Relaxed crystal structures

Cr3GeN (P-421m), relaxed in PBEsol:
{"group": "P-42_1m", "cell": {"a": 5.237, "c": 3.941}, "sites": [["Cr", "2a", 0, 0, 0], ["Cr", "4e", 0.206, 0.706, 0.4236], ["Ge", "2c", 0, 0.5, 0.9438], ["N", "2b", 0, 0, 0.5]]}
